Relaxed structures from a DFT study of these cases:
- SiHCl3 adsorbed on bare Ge(100), with buckled dimers (p(2×2))
- the reaction SiHCl3 → SiHCl2* + Cl* on bare Ge(100), with buckled dimers (p(2×2))

They can include metastable forms and reference structures, such as a clean host or a free molecule. Learned potentials proposed many of the starting structures, and made any amorphous part.

A slab (Cl3Ge56H17Si), relaxed in r2SCAN+rVV10 with the first 32 atoms held:
77
Lattice="11.3135 0 0 0 11.3135 0 0 0 27.5" pbc="T T F"
H 3.683 0.842 6.007
H 9.322 0.855 6
H 4.815 1.974 6.007
H 10.459 1.992 6
H 0.855 3.665 6
H 6.498 3.683 6.007
H 1.992 4.802 6
H 7.63 4.815 6.007
H 3.665 6.511 6
H 9.34 6.498 6.007
H 4.802 7.648 6
H 10.472 7.63 6.007
H 0.842 9.34 6.007
H 6.511 9.322 6
H 1.974 10.472 6.007
H 7.648 10.459 6
Ge 2.828 0 6.938
Ge 8.485 0 6.938
Ge 0 2.828 6.938
Ge 5.657 2.828 6.938
Ge 2.828 5.657 6.938
Ge 8.485 5.657 6.938
Ge 0 8.485 6.938
Ge 5.657 8.485 6.938
Ge 1.414 1.414 8.352
Ge 7.071 1.414 8.352
Ge 4.243 4.243 8.352
Ge 9.899 4.243 8.352
Ge 1.414 7.071 8.352
Ge 7.071 7.071 8.352
Ge 4.243 9.899 8.352
Ge 9.899 9.899 8.352
Ge 11.305 0.005 9.759
Ge 8.529 2.781 9.757
Ge 2.783 2.873 9.758
Ge 0.008 5.649 9.758
Ge 5.651 5.667 9.759
Ge 2.876 8.441 9.758
Ge 8.438 8.531 9.761
Ge 5.664 11.306 9.762
Ge 4.217 1.439 11.082
Ge 7.095 4.22 11.076
Ge 9.878 7.095 11.077
Ge 1.441 9.877 11.079
Ge 9.913 1.384 11.258
Ge 1.392 4.265 11.259
Ge 4.272 7.056 11.26
Ge 7.046 9.92 11.267
Ge 5.661 2.83 12.463
Ge 8.491 5.653 12.463
Ge 0.004 8.483 12.464
Ge 2.833 11.307 12.47
Ge 11.311 2.815 12.703
Ge 2.841 5.659 12.705
Ge 5.659 8.489 12.735
Ge 8.477 11.31 12.728
Ge 1.562 1.449 14.046
Ge 4.209 4.095 14.048
Ge 9.744 4.182 14.045
Ge 1.468 7.223 14.045
Ge 7.084 1.572 14.056
Ge 7.229 7.089 14.057
Ge 9.876 9.745 14.057
Ge 4.083 9.875 14.071
Ge 6.35 4.954 14.843
Ge 10.662 6.302 14.801
Ge 0.696 10.624 14.834
Ge 4.943 0.709 14.897
Ge 8.989 7.98 15.628
Ge 3.23 2.424 15.668
Ge 8.042 3.258 15.672
Ge 2.377 8.931 15.675
H 7.321 10.23 16.075
Si 6.794 10.006 17.425
Cl 5.768 8.261 17.554
Cl 5.447 0.22 17.762
Cl 8.229 10.13 18.842

A slab (Cl3Ge56H17Si), relaxed in r2SCAN+rVV10 with the first 32 atoms held:
77
Lattice="11.3135 0 0 0 11.3135 0 0 0 27.5" pbc="T T F"
H 3.683 0.842 6.007
H 9.322 0.855 6
H 4.815 1.974 6.007
H 10.459 1.992 6
H 0.855 3.665 6
H 6.498 3.683 6.007
H 1.992 4.802 6
H 7.63 4.815 6.007
H 3.665 6.511 6
H 9.34 6.498 6.007
H 4.802 7.648 6
H 10.472 7.63 6.007
H 0.842 9.34 6.007
H 6.511 9.322 6
H 1.974 10.472 6.007
H 7.648 10.459 6
Ge 2.828 0 6.938
Ge 8.485 0 6.938
Ge 0 2.828 6.938
Ge 5.657 2.828 6.938
Ge 2.828 5.657 6.938
Ge 8.485 5.657 6.938
Ge 0 8.485 6.938
Ge 5.657 8.485 6.938
Ge 1.414 1.414 8.352
Ge 7.071 1.414 8.352
Ge 4.243 4.243 8.352
Ge 9.899 4.243 8.352
Ge 1.414 7.071 8.352
Ge 7.071 7.071 8.352
Ge 4.243 9.899 8.352
Ge 9.899 9.899 8.352
Ge 11.296 0.021 9.756
Ge 8.525 2.788 9.767
Ge 2.782 2.872 9.753
Ge 0.008 5.652 9.761
Ge 5.653 5.654 9.764
Ge 2.871 8.444 9.757
Ge 8.448 8.526 9.752
Ge 5.664 11.302 9.759
Ge 4.219 1.439 11.076
Ge 7.092 4.216 11.108
Ge 9.857 7.079 11.087
Ge 1.413 9.876 11.063
Ge 7.065 9.921 11.244
Ge 9.924 1.406 11.272
Ge 1.396 4.26 11.254
Ge 4.268 7.049 11.252
Ge 0.009 8.472 12.443
Ge 2.813 11.305 12.44
Ge 5.645 2.808 12.493
Ge 8.504 5.625 12.497
Ge 11.304 2.861 12.733
Ge 2.855 5.633 12.702
Ge 5.72 8.442 12.69
Ge 8.491 11.307 12.716
Ge 1.603 1.499 14.035
Ge 1.326 7.089 13.969
Ge 9.841 9.699 14.038
Ge 4.236 9.95 13.956
Ge 7.147 1.573 14.08
Ge 4.232 4.098 14.081
Ge 9.781 4.273 14.084
Ge 7.276 7.105 14.09
Ge 6.391 4.961 14.834
Ge 0.581 10.747 14.785
Ge 5.004 0.754 14.901
Ge 2.332 8.987 15.144
Ge 10.716 6.246 15.245
Ge 3.258 2.42 15.711
Ge 8.086 3.287 15.668
Ge 8.942 8.063 15.751
Cl 0.253 5.623 17.191
Si 2.493 8.984 17.506
Cl 3.874 10.42 18.039
H 2.876 7.736 18.191
Cl 0.639 9.557 18.193

A slab (Cl3Ge56H17Si), relaxed in r2SCAN+rVV10 with the first 32 atoms held:
77
Lattice="11.3135 0 0 0 11.3135 0 0 0 27.5" pbc="T T F"
H 3.683 0.842 6.007
H 9.322 0.855 6
H 4.815 1.974 6.007
H 10.459 1.992 6
H 0.855 3.665 6
H 6.498 3.683 6.007
H 1.992 4.802 6
H 7.63 4.815 6.007
H 3.665 6.511 6
H 9.34 6.498 6.007
H 4.802 7.648 6
H 10.472 7.63 6.007
H 0.842 9.34 6.007
H 6.511 9.322 6
H 1.974 10.472 6.007
H 7.648 10.459 6
Ge 2.828 0 6.938
Ge 8.485 0 6.938
Ge 0 2.828 6.938
Ge 5.657 2.828 6.938
Ge 2.828 5.657 6.938
Ge 8.485 5.657 6.938
Ge 0 8.485 6.938
Ge 5.657 8.485 6.938
Ge 1.414 1.414 8.352
Ge 7.071 1.414 8.352
Ge 4.243 4.243 8.352
Ge 9.899 4.243 8.352
Ge 1.414 7.071 8.352
Ge 7.071 7.071 8.352
Ge 4.243 9.899 8.352
Ge 9.899 9.899 8.352
Ge 11.305 0.008 9.76
Ge 8.53 2.783 9.758
Ge 2.785 2.876 9.756
Ge 0.01 5.651 9.758
Ge 5.649 5.665 9.762
Ge 2.874 8.44 9.761
Ge 8.438 8.53 9.757
Ge 5.662 11.304 9.758
Ge 4.217 1.436 11.075
Ge 7.094 4.216 11.081
Ge 9.876 7.094 11.075
Ge 1.436 9.876 11.082
Ge 9.922 1.393 11.26
Ge 1.4 4.273 11.257
Ge 4.265 7.05 11.266
Ge 7.04 9.914 11.258
Ge 2.823 0.006 12.467
Ge 5.648 2.826 12.464
Ge 8.484 5.663 12.461
Ge 11.306 8.489 12.467
Ge 0.003 2.843 12.703
Ge 2.834 5.66 12.73
Ge 5.654 8.481 12.73
Ge 8.471 11.311 12.703
Ge 1.568 1.477 14.047
Ge 7.106 1.563 14.046
Ge 9.755 4.214 14.042
Ge 9.838 9.747 14.048
Ge 4.225 4.083 14.057
Ge 7.231 7.089 14.055
Ge 1.436 7.227 14.06
Ge 4.091 9.884 14.059
Ge 4.968 0.705 14.847
Ge 10.615 6.351 14.845
Ge 0.644 10.67 14.8
Ge 6.372 4.942 14.89
Ge 2.321 8.999 15.621
Ge 3.271 2.398 15.678
Ge 8.088 3.232 15.662
Ge 8.917 8.042 15.677
H 4.297 7.023 15.898
Si 4.405 6.91 17.356
Cl 5.85 5.465 17.689
Cl 2.693 6.239 18.2
Cl 5.071 8.619 18.21

A slab (Cl3Ge56H17Si), relaxed in r2SCAN+rVV10 with the first 32 atoms held:
77
Lattice="11.3135 0 0 0 11.3135 0 0 0 27.5" pbc="T T F"
H 3.683 0.842 6.007
H 9.322 0.855 6
H 4.815 1.974 6.007
H 10.459 1.992 6
H 0.855 3.665 6
H 6.498 3.683 6.007
H 1.992 4.802 6
H 7.63 4.815 6.007
H 3.665 6.511 6
H 9.34 6.498 6.007
H 4.802 7.648 6
H 10.472 7.63 6.007
H 0.842 9.34 6.007
H 6.511 9.322 6
H 1.974 10.472 6.007
H 7.648 10.459 6
Ge 2.828 0 6.938
Ge 8.485 0 6.938
Ge 0 2.828 6.938
Ge 5.657 2.828 6.938
Ge 2.828 5.657 6.938
Ge 8.485 5.657 6.938
Ge 0 8.485 6.938
Ge 5.657 8.485 6.938
Ge 1.414 1.414 8.352
Ge 7.071 1.414 8.352
Ge 4.243 4.243 8.352
Ge 9.899 4.243 8.352
Ge 1.414 7.071 8.352
Ge 7.071 7.071 8.352
Ge 4.243 9.899 8.352
Ge 9.899 9.899 8.352
Ge 11.302 0.009 9.756
Ge 8.529 2.788 9.754
Ge 2.794 2.863 9.759
Ge 0 5.653 9.765
Ge 5.648 5.67 9.755
Ge 2.869 8.449 9.756
Ge 8.44 8.529 9.766
Ge 5.672 11.294 9.759
Ge 4.228 1.419 11.079
Ge 7.093 4.226 11.068
Ge 9.866 7.092 11.103
Ge 1.429 9.883 11.078
Ge 1.397 4.259 11.249
Ge 9.913 1.388 11.255
Ge 4.271 7.066 11.251
Ge 7.053 9.916 11.277
Ge 5.709 2.789 12.427
Ge 8.469 5.643 12.488
Ge 0.012 8.482 12.477
Ge 2.848 11.28 12.457
Ge 8.487 0.008 12.734
Ge 11.292 2.846 12.701
Ge 2.819 5.679 12.686
Ge 5.649 8.484 12.74
Ge 4.317 4.165 13.928
Ge 1.477 1.365 14
Ge 7.102 1.584 14.054
Ge 9.74 4.205 14.075
Ge 7.223 7.106 14.088
Ge 1.454 7.219 14.07
Ge 9.862 9.737 14.067
Ge 4.079 9.883 14.058
Ge 10.627 6.345 14.845
Ge 6.408 4.954 14.907
Ge 0.701 10.535 14.882
Ge 5.179 0.491 15.145
Ge 3.417 2.271 15.197
Ge 8.077 3.22 15.714
Ge 8.935 8.039 15.687
Ge 2.436 8.888 15.7
Cl 1.452 4.527 17.202
Cl 5.575 0.095 17.274
Si 3.014 3.181 17.343
Cl 4.694 4.231 17.914
H 2.68 2.254 18.442

A slab (Cl3Ge56H17Si), relaxed in r2SCAN+rVV10 with the first 32 atoms held:
77
Lattice="11.3135 0 0 0 11.3135 0 0 0 27.5" pbc="T T F"
H 3.683 0.842 6.007
H 9.322 0.855 6
H 4.815 1.974 6.007
H 10.459 1.992 6
H 0.855 3.665 6
H 6.498 3.683 6.007
H 1.992 4.802 6
H 7.63 4.815 6.007
H 3.665 6.511 6
H 9.34 6.498 6.007
H 4.802 7.648 6
H 10.472 7.63 6.007
H 0.842 9.34 6.007
H 6.511 9.322 6
H 1.974 10.472 6.007
H 7.648 10.459 6
Ge 2.828 0 6.938
Ge 8.485 0 6.938
Ge 0 2.828 6.938
Ge 5.657 2.828 6.938
Ge 2.828 5.657 6.938
Ge 8.485 5.657 6.938
Ge 0 8.485 6.938
Ge 5.657 8.485 6.938
Ge 1.414 1.414 8.352
Ge 7.071 1.414 8.352
Ge 4.243 4.243 8.352
Ge 9.899 4.243 8.352
Ge 1.414 7.071 8.352
Ge 7.071 7.071 8.352
Ge 4.243 9.899 8.352
Ge 9.899 9.899 8.352
Ge 11.307 0.011 9.757
Ge 8.533 2.784 9.757
Ge 2.783 2.874 9.761
Ge 0.007 5.649 9.762
Ge 5.649 5.661 9.76
Ge 2.873 8.437 9.756
Ge 8.441 8.529 9.759
Ge 5.665 11.306 9.759
Ge 4.219 1.435 11.081
Ge 7.097 4.218 11.08
Ge 9.874 7.094 11.083
Ge 1.438 9.878 11.072
Ge 9.93 1.402 11.26
Ge 1.391 4.262 11.266
Ge 4.257 7.04 11.258
Ge 7.05 9.922 11.259
Ge 5.661 2.822 12.466
Ge 8.49 5.646 12.471
Ge 0.004 8.492 12.458
Ge 2.83 11.307 12.467
Ge 8.499 0.005 12.704
Ge 0.004 2.833 12.737
Ge 2.82 5.654 12.729
Ge 5.654 8.473 12.701
Ge 7.13 1.568 14.049
Ge 7.217 7.106 14.043
Ge 1.427 7.235 14.047
Ge 4.09 9.839 14.045
Ge 9.869 9.754 14.043
Ge 1.572 1.432 14.063
Ge 4.222 4.088 14.056
Ge 9.745 4.222 14.073
Ge 5.014 0.643 14.806
Ge 6.355 4.969 14.839
Ge 10.598 6.377 14.892
Ge 0.694 10.61 14.851
Ge 3.34 2.32 15.625
Ge 8.041 3.276 15.682
Ge 8.884 8.089 15.659
Ge 2.389 8.909 15.673
H 1.649 4.565 15.969
Si 1.232 4.436 17.369
Cl 0.234 2.707 17.713
Cl 11.204 5.977 17.693
Cl 2.766 4.687 18.661

A slab (Cl3Ge56H17Si), relaxed in r2SCAN+rVV10 with the first 32 atoms held:
77
Lattice="11.3135 0 0 0 11.3135 0 0 0 27.5" pbc="T T F"
H 3.683 0.842 6.007
H 9.322 0.855 6
H 4.815 1.974 6.007
H 10.459 1.992 6
H 0.855 3.665 6
H 6.498 3.683 6.007
H 1.992 4.802 6
H 7.63 4.815 6.007
H 3.665 6.511 6
H 9.34 6.498 6.007
H 4.802 7.648 6
H 10.472 7.63 6.007
H 0.842 9.34 6.007
H 6.511 9.322 6
H 1.974 10.472 6.007
H 7.648 10.459 6
Ge 2.828 0 6.938
Ge 8.485 0 6.938
Ge 0 2.828 6.938
Ge 5.657 2.828 6.938
Ge 2.828 5.657 6.938
Ge 8.485 5.657 6.938
Ge 0 8.485 6.938
Ge 5.657 8.485 6.938
Ge 1.414 1.414 8.352
Ge 7.071 1.414 8.352
Ge 4.243 4.243 8.352
Ge 9.899 4.243 8.352
Ge 1.414 7.071 8.352
Ge 7.071 7.071 8.352
Ge 4.243 9.899 8.352
Ge 9.899 9.899 8.352
Ge 11.297 0.009 9.755
Ge 8.523 2.79 9.758
Ge 2.795 2.864 9.756
Ge 0.003 5.654 9.765
Ge 5.65 5.666 9.758
Ge 2.869 8.446 9.756
Ge 8.44 8.531 9.763
Ge 5.673 11.298 9.76
Ge 4.232 1.428 11.079
Ge 7.088 4.224 11.087
Ge 9.871 7.098 11.097
Ge 1.426 9.882 11.072
Ge 1.402 4.257 11.248
Ge 9.903 1.385 11.255
Ge 4.275 7.063 11.252
Ge 7.054 9.917 11.275
Ge 2.849 11.282 12.435
Ge 5.697 2.791 12.458
Ge 8.481 5.654 12.485
Ge 0.013 8.483 12.479
Ge 8.48 0.007 12.742
Ge 11.297 2.836 12.689
Ge 2.827 5.671 12.69
Ge 5.65 8.488 12.737
Ge 1.473 1.347 13.982
Ge 4.32 4.185 13.987
Ge 4.087 9.906 14.032
Ge 7.075 1.559 14.079
Ge 9.755 4.202 14.063
Ge 7.236 7.126 14.086
Ge 1.464 7.215 14.067
Ge 9.857 9.735 14.071
Ge 10.639 6.337 14.833
Ge 6.45 4.965 14.878
Ge 0.699 10.527 14.866
Ge 5.193 0.442 15.217
Ge 3.435 2.226 15.181
Ge 8.087 3.226 15.694
Ge 8.958 8.026 15.69
Ge 2.446 8.901 15.672
Cl 2.881 2.791 17.229
Cl 5.962 9.118 17.507
Si 5.425 11.11 17.491
H 4.187 11.225 18.287
Cl 6.886 0.873 18.442

A slab (Cl3Ge56H17Si), relaxed in r2SCAN+rVV10 with the first 32 atoms held:
77
Lattice="11.3135 0 0 0 11.3135 0 0 0 27.5" pbc="T T F"
H 3.683 0.842 6.007
H 9.322 0.855 6
H 4.815 1.974 6.007
H 10.459 1.992 6
H 0.855 3.665 6
H 6.498 3.683 6.007
H 1.992 4.802 6
H 7.63 4.815 6.007
H 3.665 6.511 6
H 9.34 6.498 6.007
H 4.802 7.648 6
H 10.472 7.63 6.007
H 0.842 9.34 6.007
H 6.511 9.322 6
H 1.974 10.472 6.007
H 7.648 10.459 6
Ge 2.828 0 6.938
Ge 8.485 0 6.938
Ge 0 2.828 6.938
Ge 5.657 2.828 6.938
Ge 2.828 5.657 6.938
Ge 8.485 5.657 6.938
Ge 0 8.485 6.938
Ge 5.657 8.485 6.938
Ge 1.414 1.414 8.352
Ge 7.071 1.414 8.352
Ge 4.243 4.243 8.352
Ge 9.899 4.243 8.352
Ge 1.414 7.071 8.352
Ge 7.071 7.071 8.352
Ge 4.243 9.899 8.352
Ge 9.899 9.899 8.352
Ge 11.302 0.009 9.755
Ge 8.529 2.788 9.755
Ge 2.793 2.863 9.759
Ge 0.001 5.653 9.766
Ge 5.648 5.67 9.755
Ge 2.868 8.448 9.757
Ge 8.44 8.528 9.765
Ge 5.672 11.295 9.759
Ge 4.228 1.421 11.078
Ge 7.094 4.228 11.068
Ge 9.869 7.096 11.103
Ge 1.429 9.883 11.078
Ge 1.396 4.258 11.25
Ge 9.913 1.387 11.255
Ge 4.27 7.064 11.252
Ge 7.053 9.915 11.277
Ge 5.707 2.793 12.427
Ge 8.475 5.645 12.487
Ge 0.013 8.485 12.479
Ge 2.851 11.278 12.454
Ge 8.489 0.007 12.733
Ge 11.294 2.842 12.701
Ge 2.817 5.677 12.689
Ge 5.649 8.483 12.739
Ge 4.31 4.163 13.938
Ge 1.477 1.357 13.995
Ge 7.099 1.582 14.047
Ge 9.743 4.203 14.076
Ge 7.223 7.105 14.086
Ge 1.451 7.218 14.071
Ge 9.86 9.737 14.073
Ge 4.078 9.88 14.055
Ge 10.624 6.342 14.847
Ge 6.41 4.949 14.899
Ge 0.7 10.533 14.885
Ge 5.183 0.485 15.139
Ge 3.414 2.26 15.197
Ge 8.078 3.216 15.711
Ge 8.931 8.038 15.692
Ge 2.436 8.887 15.7
Cl 1.342 4.396 17.209
Cl 5.609 0.076 17.259
Si 2.971 3.131 17.349
Cl 4.605 4.241 17.934
H 2.678 2.176 18.436
